Relaxed surfaces of SiVAs (P4/nmm)

Miller indices refer to the conventional cell with roughly a = 3.3 Å, c = 7.6 Å. A slab's termination, or an adsorbate's site, needn't be the most stable one. Unless it was free, the lattice is the bulk crystal's, which may come from another functional.

A (001) slab (4 As, 4 Si and 4 V atoms), relaxed in RPBE:
12
Lattice="3.4256 0 0 0 3.4256 0 0 0 27.9127" pbc="T T F"
As 2.569 2.569 7.308
V 0.856 0.856 8.303
Si 2.569 0.856 10.181
Si 0.856 2.569 10.181
V 2.569 2.569 12.086
As 0.856 0.856 13.086
As 2.569 2.569 14.827
V 0.856 0.856 15.827
Si 2.569 0.856 17.732
Si 0.856 2.569 17.732
V 2.569 2.569 19.61
As 0.856 0.856 20.604

A (001) slab with H added as an adsorbate (16 As, 1 H, 16 Si and 16 V atoms), relaxed in RPBE with the first 24 atoms held:
49
Lattice="6.8511 0 0 0 6.8511 0 0 0 27.9127" pbc="T T F"
As 2.569 2.569 6.058
As 5.995 2.569 6.058
As 2.569 5.995 6.058
As 5.995 5.995 6.058
V 0.856 0.856 7.053
V 4.282 0.856 7.053
V 0.856 4.282 7.053
V 4.282 4.282 7.053
Si 2.569 0.856 8.931
Si 5.995 0.856 8.931
Si 0.856 2.569 8.931
Si 4.282 2.569 8.931
Si 2.569 4.282 8.931
Si 5.995 4.282 8.931
Si 0.856 5.995 8.931
Si 4.282 5.995 8.931
V 2.569 2.569 10.836
V 5.995 2.569 10.836
V 2.569 5.995 10.836
V 5.995 5.995 10.836
As 0.856 0.856 11.836
As 4.282 0.856 11.836
As 0.856 4.282 11.836
As 4.282 4.282 11.836
As 2.57 2.57 13.561
As 5.994 2.57 13.561
As 2.57 5.994 13.561
As 5.994 5.994 13.561
V 0.856 0.856 14.556
V 4.282 0.856 14.566
V 0.856 4.282 14.566
V 4.282 4.282 14.572
Si 2.57 0.856 16.463
Si 5.993 0.856 16.463
Si 0.856 2.57 16.463
Si 4.282 2.567 16.476
Si 2.567 4.282 16.476
Si 5.997 4.282 16.476
Si 0.856 5.993 16.463
Si 4.282 5.997 16.476
V 2.577 2.577 18.357
V 5.987 2.577 18.357
V 2.577 5.987 18.357
V 5.987 5.987 18.357
As 0.856 0.856 19.351
As 4.282 0.856 19.388
As 0.856 4.282 19.388
As 4.282 4.282 19.361
H 0.856 0.856 20.885

A (001) slab with H added as an adsorbate (16 As, 1 H, 16 Si and 16 V atoms), relaxed in RPBE with the first 24 atoms held:
49
Lattice="6.8511 0 0 0 6.8511 0 0 0 27.9127" pbc="T T F"
As 2.569 2.569 6.058
As 5.995 2.569 6.058
As 2.569 5.995 6.058
As 5.995 5.995 6.058
V 0.856 0.856 7.053
V 4.282 0.856 7.053
V 0.856 4.282 7.053
V 4.282 4.282 7.053
Si 2.569 0.856 8.931
Si 5.995 0.856 8.931
Si 0.856 2.569 8.931
Si 4.282 2.569 8.931
Si 2.569 4.282 8.931
Si 5.995 4.282 8.931
Si 0.856 5.995 8.931
Si 4.282 5.995 8.931
V 2.569 2.569 10.836
V 5.995 2.569 10.836
V 2.569 5.995 10.836
V 5.995 5.995 10.836
As 0.856 0.856 11.836
As 4.282 0.856 11.836
As 0.856 4.282 11.836
As 4.282 4.282 11.836
As 2.569 2.569 13.568
As 5.995 2.569 13.567
As 2.569 5.995 13.567
As 5.995 5.995 13.571
V 0.857 0.857 14.568
V 4.282 0.857 14.568
V 0.857 4.282 14.568
V 4.282 4.282 14.568
Si 2.569 0.852 16.478
Si 5.995 0.854 16.488
Si 0.852 2.569 16.478
Si 4.286 2.569 16.478
Si 2.569 4.286 16.478
Si 5.995 4.284 16.488
Si 0.854 5.995 16.488
Si 4.284 5.995 16.488
V 5.995 5.995 18.322
V 2.569 2.569 18.359
V 5.995 2.569 18.387
V 2.569 5.995 18.387
As 0.855 0.855 19.379
As 4.283 0.855 19.379
As 0.855 4.283 19.379
As 4.283 4.283 19.379
H 2.569 2.569 20.048

A (001) slab with S added as an adsorbate (16 As, 1 S, 16 Si and 16 V atoms), relaxed in RPBE with the first 24 atoms held:
49
Lattice="6.8511 0 0 0 6.8511 0 0 0 27.9127" pbc="T T F"
As 2.569 2.569 6.058
As 5.995 2.569 6.058
As 2.569 5.995 6.058
As 5.995 5.995 6.058
V 0.856 0.856 7.053
V 4.282 0.856 7.053
V 0.856 4.282 7.053
V 4.282 4.282 7.053
Si 2.569 0.856 8.931
Si 5.995 0.856 8.931
Si 0.856 2.569 8.931
Si 4.282 2.569 8.931
Si 2.569 4.282 8.931
Si 5.995 4.282 8.931
Si 0.856 5.995 8.931
Si 4.282 5.995 8.931
V 2.569 2.569 10.836
V 5.995 2.569 10.836
V 2.569 5.995 10.836
V 5.995 5.995 10.836
As 0.856 0.856 11.836
As 4.282 0.856 11.836
As 0.856 4.282 11.836
As 4.282 4.282 11.836
As 2.569 2.569 13.576
As 5.995 2.569 13.568
As 2.569 5.995 13.568
As 5.995 5.995 13.566
V 0.85 0.85 14.569
V 4.288 0.85 14.569
V 0.85 4.288 14.569
V 4.288 4.288 14.569
Si 2.569 0.85 16.458
Si 5.995 0.852 16.515
Si 0.85 2.569 16.458
Si 4.288 2.569 16.458
Si 2.569 4.288 16.458
Si 5.995 4.287 16.515
Si 0.852 5.995 16.515
Si 4.287 5.995 16.515
V 2.569 2.569 18.286
V 5.995 2.569 18.405
V 2.569 5.995 18.405
V 5.995 5.995 18.358
As 0.907 0.907 19.422
As 4.231 0.907 19.422
As 0.907 4.231 19.422
As 4.231 4.231 19.422
S 2.569 2.569 20.688

A (001) slab with S added as an adsorbate (16 As, 1 S, 16 Si and 16 V atoms), relaxed in RPBE with the first 24 atoms held:
49
Lattice="6.8511 0 0 0 6.8511 0 0 0 27.9127" pbc="T T F"
As 2.569 2.569 6.058
As 5.995 2.569 6.058
As 2.569 5.995 6.058
As 5.995 5.995 6.058
V 0.856 0.856 7.053
V 4.282 0.856 7.053
V 0.856 4.282 7.053
V 4.282 4.282 7.053
Si 2.569 0.856 8.931
Si 5.995 0.856 8.931
Si 0.856 2.569 8.931
Si 4.282 2.569 8.931
Si 2.569 4.282 8.931
Si 5.995 4.282 8.931
Si 0.856 5.995 8.931
Si 4.282 5.995 8.931
V 2.569 2.569 10.836
V 5.995 2.569 10.836
V 2.569 5.995 10.836
V 5.995 5.995 10.836
As 0.856 0.856 11.836
As 4.282 0.856 11.836
As 0.856 4.282 11.836
As 4.282 4.282 11.836
As 2.566 2.566 13.572
As 5.995 2.567 13.566
As 2.567 5.995 13.566
As 5.991 5.991 13.564
V 0.849 0.849 14.572
V 4.284 0.853 14.567
V 0.853 4.284 14.567
V 4.284 4.284 14.564
Si 5.988 0.849 16.507
Si 2.568 0.854 16.464
Si 0.854 2.568 16.464
Si 4.286 2.566 16.465
Si 2.566 4.286 16.465
Si 5.993 4.28 16.487
Si 0.849 5.988 16.507
Si 4.28 5.993 16.487
V 2.584 2.584 18.317
V 5.981 2.581 18.388
V 5.948 5.948 18.35
V 2.581 5.981 18.388
As 0.941 0.941 19.369
As 4.254 0.869 19.4
As 0.869 4.254 19.4
As 4.28 4.28 19.39
S 2.258 2.258 20.756

A (001) slab with S added as an adsorbate (16 As, 1 S, 16 Si and 16 V atoms), relaxed in RPBE with the first 24 atoms held:
49
Lattice="6.8511 0 0 0 6.8511 0 0 0 27.9127" pbc="T T F"
As 2.569 2.569 6.058
As 5.995 2.569 6.058
As 2.569 5.995 6.058
As 5.995 5.995 6.058
V 0.856 0.856 7.053
V 4.282 0.856 7.053
V 0.856 4.282 7.053
V 4.282 4.282 7.053
Si 2.569 0.856 8.931
Si 5.995 0.856 8.931
Si 0.856 2.569 8.931
Si 4.282 2.569 8.931
Si 2.569 4.282 8.931
Si 5.995 4.282 8.931
Si 0.856 5.995 8.931
Si 4.282 5.995 8.931
V 2.569 2.569 10.836
V 5.995 2.569 10.836
V 2.569 5.995 10.836
V 5.995 5.995 10.836
As 0.856 0.856 11.836
As 4.282 0.856 11.836
As 0.856 4.282 11.836
As 4.282 4.282 11.836
As 2.569 2.566 13.573
As 5.995 2.566 13.566
As 2.569 5.996 13.567
As 5.995 5.991 13.565
V 0.85 0.85 14.571
V 4.289 0.85 14.571
V 0.854 4.283 14.565
V 4.284 4.283 14.565
Si 5.995 0.846 16.517
Si 2.569 0.852 16.462
Si 0.854 2.565 16.466
Si 4.284 2.565 16.466
Si 2.569 4.289 16.459
Si 5.995 4.277 16.486
Si 0.853 5.989 16.497
Si 4.286 5.989 16.497
V 2.569 2.59 18.312
V 5.995 5.926 18.346
V 5.995 2.586 18.4
V 2.569 5.984 18.384
As 0.937 0.92 19.396
As 4.202 0.92 19.396
As 0.852 4.277 19.395
As 4.287 4.277 19.395
S 2.569 2.147 20.736
